Relaxed structures from a DFT study of interstitial C at the Σ3 (112)[1-10] symmetric tilt grain boundary in L12 Al3Sc

They can include metastable forms and reference structures, such as a clean host or a free molecule. Learned potentials proposed many of the starting structures, and made any amorphous part.

A periodic cell (Al180CSc60), relaxed in r2SCAN with the first 40 atoms held:
241
Lattice="11.5587 7.0782 0 -11.5587 7.0782 0 0 0 25.6101" pbc="T T T"
Sc 0 2.244 0.125
Sc 0 9.322 0.125
Al -7.167 4.613 0.354
Al -4.392 4.613 0.354
Al 4.392 4.613 0.354
Al 7.167 4.613 0.354
Al -1.486 4.699 0.416
Al 1.485 4.699 0.416
Al -1.486 11.777 0.416
Al 1.485 11.777 0.416
Sc -2.957 2.21 0.86
Sc 2.957 2.21 0.86
Al -5.78 9.195 0.866
Al 5.779 9.195 0.866
Sc -2.957 9.288 0.86
Sc 2.957 9.288 0.86
Al -10.169 7.025 1.826
Al -1.39 7.025 1.826
Al 1.39 7.025 1.826
Al 10.169 7.025 1.826
Al -7.186 6.944 1.862
Al -4.374 6.944 1.862
Al 4.373 6.943 1.862
Al 7.185 6.943 1.862
Al -5.78 4.835 23.697
Sc -2.883 4.805 23.654
Sc 2.883 4.805 23.654
Al 5.779 4.835 23.697
Sc -2.883 11.883 23.654
Sc 2.883 11.883 23.654
Al 0 4.733 23.753
Al 0 11.811 23.753
Al -9.997 7.127 24.718
Al -1.562 7.127 24.718
Al 1.562 7.127 24.718
Al 9.997 7.127 24.718
Al -7.208 7.172 24.718
Al -4.351 7.172 24.718
Al 4.351 7.172 24.718
Al 7.208 7.172 24.718
Al -2.9 4.569 2.743
Al 2.902 4.569 2.741
Al -2.899 11.647 2.744
Al 2.902 11.648 2.743
Sc -5.779 4.561 2.776
Sc 0.001 4.614 2.776
Sc 5.78 4.56 2.775
Sc 0.001 11.693 2.777
Al -1.422 2.218 3.408
Al 1.423 2.219 3.409
Al -1.422 9.297 3.407
Al 1.423 9.298 3.408
Al -7.222 9.277 3.469
Al -4.334 9.278 3.471
Al 4.336 9.278 3.468
Al 7.224 9.278 3.47
Al 0.001 6.981 4.347
Al 0.001 14.058 4.349
Sc -8.674 6.963 4.356
Al -5.779 6.959 4.353
Sc -2.883 6.964 4.354
Sc 2.884 6.962 4.353
Al 5.781 6.959 4.351
Sc 8.677 6.964 4.355
Al -7.224 4.609 5.225
Al -4.331 4.608 5.223
Al -1.443 4.618 5.217
Al 1.445 4.616 5.214
Al 4.336 4.606 5.221
Al 7.229 4.607 5.223
Al -1.442 11.697 5.22
Al 1.446 11.697 5.219
Al -2.879 2.249 5.984
Sc 0.001 2.252 5.974
Al 2.883 2.25 5.984
Sc -5.778 9.312 5.998
Al -2.88 9.327 5.985
Sc 0 9.333 5.973
Al 2.883 9.331 5.982
Sc 5.782 9.312 5.995
Al 4.331 6.951 6.849
Al -7.23 6.949 6.857
Al 7.236 6.95 6.855
Al -10.118 6.962 6.867
Al -4.327 6.951 6.855
Al -1.44 6.965 6.861
Al 1.439 6.964 6.859
Al 10.122 6.963 6.867
Al -5.778 4.587 7.746
Al -0.001 4.612 7.738
Sc 2.894 4.604 7.741
Al 5.782 4.586 7.746
Al 0.001 11.692 7.744
Sc -2.893 4.605 7.752
Sc -2.891 11.683 7.758
Sc 2.894 11.684 7.757
Al -1.433 2.238 8.477
Al 1.434 2.242 8.479
Al -7.228 9.297 8.472
Al -4.327 9.294 8.472
Al -1.43 9.32 8.476
Al 1.433 9.32 8.47
Al 4.332 9.296 8.462
Al 7.233 9.296 8.472
Sc -5.778 6.944 9.329
Sc 5.785 6.948 9.321
Al -2.904 6.95 9.375
Al 2.905 6.946 9.367
Al 8.66 6.949 9.383
Al -8.654 6.95 9.383
Sc -0.002 6.976 9.39
Sc 0.001 14.052 9.402
Al -1.495 4.683 10.34
Al 1.49 4.683 10.339
Al 4.364 4.651 10.429
Al -1.491 11.764 10.372
Al 1.498 11.763 10.368
Al -7.196 4.653 10.466
Al -4.357 4.655 10.464
Al 7.202 4.653 10.476
Sc -2.88 9.343 10.849
Sc 2.887 9.342 10.838
Sc -2.882 2.268 10.855
Al -0.004 2.336 10.942
Sc 2.884 2.274 10.857
Al -5.775 9.318 10.89
Al 5.779 9.317 10.892
Al 0.007 9.411 10.948
Al -9.995 7.016 11.909
Al -7.205 6.967 11.908
Al -4.357 6.968 11.911
Al -1.566 7.015 11.902
Al 1.537 7.015 11.873
Al 4.371 6.972 11.869
Al 7.219 6.973 11.908
Al 10.004 7.013 11.914
Sc -0.03 4.804 12.884
Sc 0.014 11.888 12.928
Al -1.487 2.352 13.228
Al 1.466 2.354 13.218
Al -1.467 9.424 13.222
Al 1.52 9.43 13.23
Al -7.155 9.474 13.163
Al -4.381 9.528 13.162
Al 4.373 9.511 13.169
Al 7.154 9.501 13.171
Sc 2.979 4.828 13.508
Al 5.829 4.94 13.611
Sc -2.974 4.841 13.659
Al -5.785 4.938 13.665
Sc -2.93 11.92 13.661
Sc 2.962 11.941 13.658
Al -10.164 7.118 14.632
Al -1.387 7.094 14.629
Al 1.342 7.104 14.594
Al 10.186 7.114 14.631
Al 4.408 7.185 14.637
Al -7.178 7.187 14.67
Al -4.377 7.198 14.663
Al 7.194 7.176 14.677
C 2.895 6.04 15.342
Al 2.903 2.453 15.543
Al -2.9 9.578 15.548
Al -2.899 2.501 15.553
Sc 0.008 2.457 15.586
Sc 0.011 9.521 15.588
Sc -5.784 9.591 15.58
Al 2.902 9.638 15.576
Sc 5.767 9.566 15.591
Al -1.407 4.867 16.195
Al 1.452 4.85 16.193
Al 4.319 4.873 16.237
Al -1.417 11.925 16.219
Al 1.419 11.937 16.215
Al -7.215 4.871 16.279
Al -4.34 4.869 16.273
Al 7.22 4.887 16.26
Al 0.007 0.093 17.162
Sc -8.673 7.175 17.175
Al -5.78 7.193 17.164
Sc -2.891 7.189 17.158
Al -0.03 7.18 17.175
Sc 2.877 7.227 17.226
Al 5.809 7.201 17.186
Sc 8.688 7.191 17.163
Al 1.46 2.446 18.032
Al -1.429 2.464 18.026
Al -7.242 9.536 18.033
Al -1.449 9.539 18.028
Al 7.231 9.548 18.038
Al -4.346 9.552 18.029
Al 1.43 9.555 18.048
Al 4.346 9.565 18.054
Sc -5.773 4.846 18.811
Al -2.876 4.827 18.792
Sc 0.017 4.829 18.77
Al 2.881 4.818 18.817
Sc 5.763 4.85 18.79
Al -2.885 11.905 18.793
Sc -0.004 11.903 18.789
Al 2.884 11.902 18.801
Al -10.121 7.189 19.681
Al -7.227 7.203 19.67
Al -4.328 7.204 19.667
Al -1.446 7.191 19.679
Al 1.426 7.197 19.709
Al 4.339 7.21 19.698
Al 7.238 7.203 19.669
Al 10.126 7.192 19.678
Sc -2.887 2.472 20.567
Al 0.004 2.461 20.553
Sc 2.895 2.469 20.571
Al -0.004 9.543 20.563
Sc 2.893 9.548 20.57
Al -5.78 9.567 20.555
Sc -2.899 9.55 20.568
Al 5.785 9.57 20.567
Al -1.429 4.835 21.286
Al 1.428 4.835 21.289
Al -7.227 4.86 21.282
Al -4.323 4.862 21.277
Al 4.335 4.86 21.282
Al 7.227 4.86 21.276
Al -1.436 11.914 21.286
Al 1.431 11.913 21.288
Sc -5.777 7.208 22.144
Sc 0 0.097 22.215
Al -8.655 7.203 22.193
Al -2.903 7.204 22.19
Sc -0.004 7.177 22.22
Al 2.904 7.208 22.2
Sc 5.786 7.209 22.151
Al 8.658 7.204 22.191
Al -1.492 2.385 23.178
Al 1.495 2.384 23.183
Al -1.497 9.464 23.178
Al 1.494 9.463 23.183
Al -7.199 9.495 23.294
Al -4.362 9.497 23.285
Al 4.361 9.497 23.294
Al 7.202 9.497 23.288

A periodic cell (Al180CSc60), relaxed in r2SCAN with the first 40 atoms held:
241
Lattice="11.5587 7.0782 0 -11.5587 7.0782 0 0 0 25.6101" pbc="T T T"
Sc 0 2.244 0.125
Sc 0 9.322 0.125
Al -7.167 4.613 0.354
Al -4.392 4.613 0.354
Al 4.392 4.613 0.354
Al 7.167 4.613 0.354
Al -1.486 4.699 0.416
Al 1.485 4.699 0.416
Al -1.486 11.777 0.416
Al 1.485 11.777 0.416
Sc -2.957 2.21 0.86
Sc 2.957 2.21 0.86
Al -5.78 9.195 0.866
Al 5.779 9.195 0.866
Sc -2.957 9.288 0.86
Sc 2.957 9.288 0.86
Al -10.169 7.025 1.826
Al -1.39 7.025 1.826
Al 1.39 7.025 1.826
Al 10.169 7.025 1.826
Al -7.186 6.944 1.862
Al -4.374 6.944 1.862
Al 4.373 6.943 1.862
Al 7.185 6.943 1.862
Al -5.78 4.835 23.697
Sc -2.883 4.805 23.654
Sc 2.883 4.805 23.654
Al 5.779 4.835 23.697
Sc -2.883 11.883 23.654
Sc 2.883 11.883 23.654
Al 0 4.733 23.753
Al 0 11.811 23.753
Al -9.997 7.127 24.718
Al -1.562 7.127 24.718
Al 1.562 7.127 24.718
Al 9.997 7.127 24.718
Al -7.208 7.172 24.718
Al -4.351 7.172 24.718
Al 4.351 7.172 24.718
Al 7.208 7.172 24.718
Al -2.9 4.584 2.741
Al 2.9 4.588 2.746
Al -2.902 11.664 2.745
Al 2.9 11.662 2.743
Sc -5.782 4.571 2.776
Sc 0.002 4.628 2.779
Sc 5.778 4.575 2.782
Sc -0.001 11.705 2.778
Al -1.423 2.231 3.4
Al 1.422 2.235 3.403
Al -1.424 9.312 3.405
Al 1.421 9.312 3.405
Al -7.224 9.293 3.467
Al -4.339 9.293 3.467
Al 4.335 9.292 3.47
Al 7.221 9.292 3.469
Al -5.78 6.981 4.347
Al 0.003 7.004 4.347
Al -0.003 14.08 4.346
Sc -8.676 6.985 4.356
Sc -2.881 6.988 4.351
Sc 2.886 6.991 4.367
Al 5.776 6.983 4.36
Sc 8.671 6.987 4.358
Al -7.226 4.634 5.223
Al -4.332 4.636 5.213
Al -1.439 4.648 5.21
Al 1.448 4.648 5.219
Al 4.334 4.643 5.236
Al 7.219 4.642 5.234
Al -1.451 11.724 5.219
Al 1.44 11.722 5.216
Al -2.886 2.278 5.981
Sc -0.005 2.284 5.967
Al 2.877 2.286 5.983
Sc -5.785 9.344 5.997
Sc 5.777 9.348 6.009
Al -2.886 9.362 5.981
Sc -0.003 9.363 5.975
Al 2.881 9.362 5.998
Al -4.327 6.989 6.842
Al -10.132 7.001 6.856
Al -7.235 6.984 6.851
Al -1.434 7.004 6.858
Al 1.442 7.007 6.875
Al 4.327 6.999 6.883
Al 7.218 6.995 6.875
Al 10.104 7.002 6.86
Al -5.768 4.624 7.747
Sc -2.876 4.649 7.714
Al 0.005 4.658 7.737
Al -0.016 11.732 7.735
Sc 2.882 11.726 7.745
Al 5.773 4.647 7.767
Sc 2.89 4.657 7.76
Sc -2.901 11.729 7.76
Al -1.443 2.289 8.472
Al 1.422 2.289 8.468
Al -7.24 9.348 8.463
Al -4.334 9.345 8.466
Al -1.44 9.361 8.48
Al 1.427 9.365 8.495
Al 4.325 9.366 8.5
Al 7.223 9.375 8.484
Sc -5.776 7.009 9.313
Al -8.689 7.011 9.364
Al -2.891 6.99 9.352
Sc 0.002 7.021 9.396
Al 2.895 7.026 9.405
Sc 5.761 7.045 9.385
Al 8.627 7.004 9.395
Sc -0.039 14.109 9.381
Al -4.283 4.72 10.346
Al -1.464 4.719 10.316
Al -7.229 4.794 10.32
Al 1.404 11.811 10.282
Al 1.487 4.735 10.352
Al -1.52 11.799 10.361
Al 4.356 4.707 10.45
Al 7.187 4.703 10.471
Sc 2.867 2.329 10.844
Sc -2.876 2.322 10.869
Al -0.004 2.377 10.944
Al -5.792 9.378 10.882
Sc -2.906 9.363 10.853
Sc 2.895 9.481 10.935
Al -0.021 9.448 10.95
Al 5.818 9.534 10.993
Al -10.013 7.031 11.875
Al -4.374 6.954 11.896
Al -1.572 7.025 11.905
Al 1.553 7.035 11.917
Al 4.315 6.971 11.945
Al 7.198 7.009 11.938
Al 9.994 7.034 11.915
Al -7.239 7.095 11.856
C 4.536 10.836 12.008
Sc -0.007 4.81 12.912
Sc 0.009 11.88 12.882
Al 1.479 2.347 13.224
Al -1.458 2.352 13.244
Al -1.487 9.434 13.229
Al -7.18 9.523 13.166
Al -4.403 9.495 13.167
Al 4.343 9.322 13.292
Al 1.4 9.404 13.263
Al 7.268 9.443 13.257
Al -5.758 4.733 13.353
Sc 2.999 11.828 13.528
Sc -2.957 4.822 13.668
Sc 2.948 4.835 13.667
Al 5.777 4.917 13.676
Sc -2.96 11.918 13.65
Al -10.151 7.075 14.596
Al -7.167 7.111 14.588
Al -4.37 7.145 14.645
Al -1.395 7.095 14.624
Al 1.377 7.085 14.642
Al 10.19 7.091 14.631
Al 4.397 7.094 14.723
Al 7.199 7.145 14.706
Al 2.904 2.461 15.539
Al -2.911 9.543 15.547
Sc 0.019 2.421 15.598
Al -2.868 2.466 15.589
Sc -5.782 9.527 15.577
Sc -0.027 9.492 15.616
Sc 5.804 9.518 15.626
Al 2.886 9.553 15.562
Al -7.208 4.821 16.214
Al -1.409 4.82 16.216
Al 1.428 4.818 16.223
Al -1.42 11.896 16.212
Al 1.435 11.89 16.178
Al -4.319 4.819 16.283
Al 4.332 4.812 16.297
Al 7.226 4.826 16.284
Al 0.016 0.052 17.149
Sc -8.66 7.147 17.136
Al -5.778 7.139 17.139
Al -0.001 7.133 17.166
Al 5.793 7.148 17.194
Sc 8.69 7.146 17.176
Sc -2.886 7.152 17.154
Sc 2.888 7.156 17.17
Al -1.431 2.421 18.038
Al 1.455 2.417 18.028
Al -7.223 9.502 18.025
Al -4.334 9.506 18.031
Al -1.453 9.501 18.037
Al 1.441 9.498 18.04
Al 4.332 9.509 18.042
Al 7.238 9.504 18.055
Sc -5.779 4.806 18.791
Al -2.878 4.792 18.79
Sc 0.009 4.788 18.786
Al 2.885 4.796 18.8
Sc 5.782 4.804 18.814
Al -2.877 11.869 18.8
Sc 0.005 11.866 18.775
Al 2.886 11.872 18.775
Al -10.111 7.158 19.665
Al -7.23 7.17 19.654
Al -4.327 7.175 19.66
Al -1.441 7.163 19.674
Al 1.442 7.163 19.682
Al 4.33 7.176 19.673
Al 7.239 7.173 19.676
Al 10.129 7.162 19.677
Sc -2.886 2.449 20.575
Al 0.007 2.44 20.556
Sc 2.898 2.447 20.565
Al -5.778 9.542 20.554
Sc -2.895 9.527 20.569
Al 0.001 9.519 20.556
Sc 2.895 9.529 20.569
Al 5.783 9.546 20.559
Al -7.227 4.841 21.274
Al -4.327 4.842 21.274
Al -1.429 4.817 21.286
Al 1.435 4.817 21.287
Al 4.332 4.838 21.283
Al 7.231 4.84 21.282
Al -1.428 11.893 21.286
Al 1.435 11.896 21.28
Sc -5.779 7.196 22.138
Sc 5.782 7.197 22.145
Sc 0.003 0.086 22.21
Al -8.654 7.191 22.186
Al -2.903 7.193 22.187
Sc 0 7.165 22.213
Al 2.903 7.193 22.191
Al 8.66 7.192 22.191
Al -1.493 2.378 23.18
Al 1.495 2.378 23.175
Al -1.494 9.458 23.177
Al 1.491 9.458 23.175
Al -7.199 9.49 23.282
Al -4.36 9.491 23.285
Al 4.358 9.491 23.288
Al 7.2 9.492 23.288

A periodic cell (Al180CSc60), relaxed in r2SCAN with the first 40 atoms held:
241
Lattice="11.5587 7.0782 0 -11.5587 7.0782 0 0 0 25.6101" pbc="T T T"
Sc 0 2.244 0.125
Sc 0 9.322 0.125
Al -7.167 4.613 0.354
Al -4.392 4.613 0.354
Al 4.392 4.613 0.354
Al 7.167 4.613 0.354
Al -1.486 4.699 0.416
Al 1.485 4.699 0.416
Al -1.486 11.777 0.416
Al 1.485 11.777 0.416
Sc -2.957 2.21 0.86
Sc 2.957 2.21 0.86
Al -5.78 9.195 0.866
Al 5.779 9.195 0.866
Sc -2.957 9.288 0.86
Sc 2.957 9.288 0.86
Al -10.169 7.025 1.826
Al -1.39 7.025 1.826
Al 1.39 7.025 1.826
Al 10.169 7.025 1.826
Al -7.186 6.944 1.862
Al -4.374 6.944 1.862
Al 4.373 6.943 1.862
Al 7.185 6.943 1.862
Al -5.78 4.835 23.697
Sc -2.883 4.805 23.654
Sc 2.883 4.805 23.654
Al 5.779 4.835 23.697
Sc -2.883 11.883 23.654
Sc 2.883 11.883 23.654
Al 0 4.733 23.753
Al 0 11.811 23.753
Al -9.997 7.127 24.718
Al -1.562 7.127 24.718
Al 1.562 7.127 24.718
Al 9.997 7.127 24.718
Al -7.208 7.172 24.718
Al -4.351 7.172 24.718
Al 4.351 7.172 24.718
Al 7.208 7.172 24.718
Al -2.898 4.57 2.744
Al 2.902 4.569 2.745
Al -2.9 11.649 2.745
Al 2.901 11.647 2.744
Sc -5.779 4.56 2.775
Sc 0.002 4.614 2.776
Sc 5.78 4.563 2.784
Sc 0.001 11.693 2.777
Al -1.421 2.218 3.41
Al 1.425 2.221 3.413
Al -1.424 9.297 3.412
Al 1.422 9.298 3.412
Al -7.221 9.277 3.47
Al -4.335 9.278 3.471
Al 4.337 9.275 3.467
Al 7.225 9.277 3.469
Sc -8.675 6.961 4.354
Al -5.778 6.958 4.352
Sc -2.881 6.964 4.355
Al 0.002 6.979 4.35
Sc 2.884 6.962 4.354
Al 5.78 6.963 4.357
Sc 8.677 6.963 4.356
Al 0.001 14.057 4.352
Al -7.223 4.608 5.223
Al -4.33 4.609 5.221
Al -1.439 4.618 5.221
Al 1.449 4.616 5.224
Al 4.331 4.608 5.233
Al 7.232 4.609 5.233
Al -1.445 11.696 5.226
Al 1.443 11.694 5.22
Al -2.881 2.249 5.983
Sc 0.001 2.251 5.982
Al 2.886 2.251 5.99
Sc -5.777 9.312 6
Al -2.881 9.328 5.989
Sc 0.001 9.33 5.981
Al 2.884 9.327 5.983
Sc 5.781 9.314 5.992
Al -7.232 6.947 6.853
Al -4.324 6.946 6.853
Al -10.113 6.959 6.865
Al -1.439 6.961 6.865
Al 1.441 6.958 6.866
Al 4.335 6.954 6.851
Al 7.226 6.954 6.852
Al 10.121 6.96 6.867
Al -5.777 4.581 7.742
Al 0.005 4.612 7.746
Al 0 11.691 7.746
Sc -2.886 4.605 7.753
Sc 2.909 4.609 7.785
Al 5.78 4.585 7.76
Sc -2.906 11.687 7.785
Sc 2.893 11.683 7.753
Al -1.432 2.236 8.479
Al 1.442 2.241 8.48
Al -7.218 9.278 8.468
Al -4.34 9.28 8.471
Al -1.438 9.321 8.479
Al 1.436 9.318 8.48
Al 4.328 9.298 8.453
Al 7.235 9.297 8.453
Sc -5.777 6.926 9.325
Al -8.649 6.947 9.376
Al -2.904 6.949 9.376
Sc 5.78 6.947 9.367
Sc -0.014 6.972 9.402
Al 2.876 6.958 9.362
Al 8.686 6.957 9.361
Sc 0.018 14.051 9.402
Al -1.502 4.678 10.371
Al 1.492 4.701 10.39
Al -1.484 11.775 10.386
Al 1.507 11.757 10.369
Al 4.351 4.626 10.482
Al 7.216 4.626 10.493
Al -7.203 4.663 10.473
Al -4.349 4.662 10.475
Sc -2.9 2.246 10.845
Sc 2.885 2.269 10.848
Sc -2.881 9.346 10.848
Sc 2.906 9.325 10.847
Al -0.003 2.336 10.948
Al -5.778 9.257 10.889
Al 0.007 9.418 10.948
Al 5.783 9.405 10.855
C 5.778 5.767 11.451
Al -9.984 7.016 11.913
Al -7.204 6.982 11.918
Al -4.35 6.98 11.918
Al -1.568 7.016 11.913
Al 1.519 7.008 11.912
Al 4.243 7.021 11.949
Al 7.318 7.018 11.948
Al 10.044 7.003 11.912
Sc -0.02 4.812 12.932
Sc 0.028 11.887 12.93
Al -1.5 2.356 13.22
Al 1.476 2.356 13.219
Al -1.471 9.434 13.219
Al 1.506 9.434 13.221
Al 4.402 9.523 13.174
Al 7.164 9.517 13.174
Al -7.186 9.562 13.151
Al -4.368 9.564 13.151
Al 5.783 5.017 13.43
Sc -2.969 4.859 13.667
Sc 2.905 4.852 13.703
Al -5.778 4.964 13.666
Sc -2.899 11.932 13.702
Sc 2.972 11.938 13.668
Al -10.161 7.122 14.633
Al -1.393 7.124 14.632
Al 1.379 7.127 14.641
Al 10.185 7.128 14.641
Al -7.182 7.226 14.668
Al -4.371 7.226 14.668
Al 4.369 7.18 14.682
Al 7.195 7.177 14.682
Al -2.902 2.502 15.555
Sc 0 2.463 15.583
Al 2.9 2.505 15.553
Sc 0.004 9.541 15.582
Sc -5.778 9.625 15.563
Al -2.897 9.583 15.552
Al 2.906 9.58 15.555
Sc 5.782 9.586 15.59
Al -1.43 4.855 16.219
Al 1.409 4.857 16.237
Al -1.406 11.935 16.237
Al 1.435 11.934 16.219
Al -7.22 4.876 16.279
Al -4.336 4.878 16.278
Al 4.32 4.867 16.3
Al 7.243 4.867 16.299
Al 0.005 0.096 17.162
Sc -8.671 7.192 17.166
Al -5.778 7.205 17.154
Sc -2.886 7.193 17.165
Al -0.003 7.175 17.161
Sc 2.883 7.186 17.166
Al 5.781 7.19 17.166
Sc 8.678 7.188 17.166
Al -1.445 2.457 18.03
Al 1.444 2.459 18.031
Al -7.225 9.549 18.032
Al -4.333 9.549 18.033
Al -1.443 9.538 18.029
Al 1.446 9.534 18.03
Al 4.334 9.544 18.037
Al 7.225 9.543 18.038
Sc -5.778 4.845 18.802
Al -2.883 4.826 18.794
Sc -0.004 4.822 18.789
Al 2.88 4.824 18.797
Sc 5.779 4.84 18.817
Al -2.878 11.901 18.796
Sc 0.007 11.899 18.789
Al 2.885 11.905 18.794
Al -10.117 7.192 19.677
Al -7.229 7.207 19.666
Al -4.327 7.207 19.665
Al -1.44 7.193 19.677
Al 1.439 7.189 19.678
Al 4.325 7.204 19.67
Al 7.234 7.204 19.669
Al 10.12 7.191 19.678
Sc -2.894 2.471 20.573
Al -0.002 2.462 20.558
Sc 2.892 2.47 20.572
Sc -2.892 9.549 20.571
Al 0.002 9.54 20.557
Sc 2.894 9.549 20.573
Al -5.779 9.568 20.559
Al 5.78 9.569 20.558
Al -1.433 4.837 21.286
Al 1.43 4.836 21.287
Al -7.228 4.862 21.278
Al -4.329 4.862 21.276
Al 4.328 4.859 21.28
Al 7.232 4.86 21.278
Al -1.43 11.913 21.287
Al 1.434 11.915 21.285
Sc -5.778 7.211 22.141
Sc 5.78 7.21 22.141
Sc 0.001 0.099 22.213
Al -8.655 7.204 22.192
Al -2.903 7.204 22.191
Sc 0 7.177 22.213
Al 2.903 7.204 22.193
Al 8.655 7.204 22.192
Al -1.495 2.384 23.18
Al 1.494 2.384 23.182
Al -1.496 9.462 23.181
Al 1.495 9.462 23.182
Al -7.201 9.495 23.29
Al -4.359 9.496 23.289
Al 4.359 9.495 23.293
Al 7.198 9.496 23.293
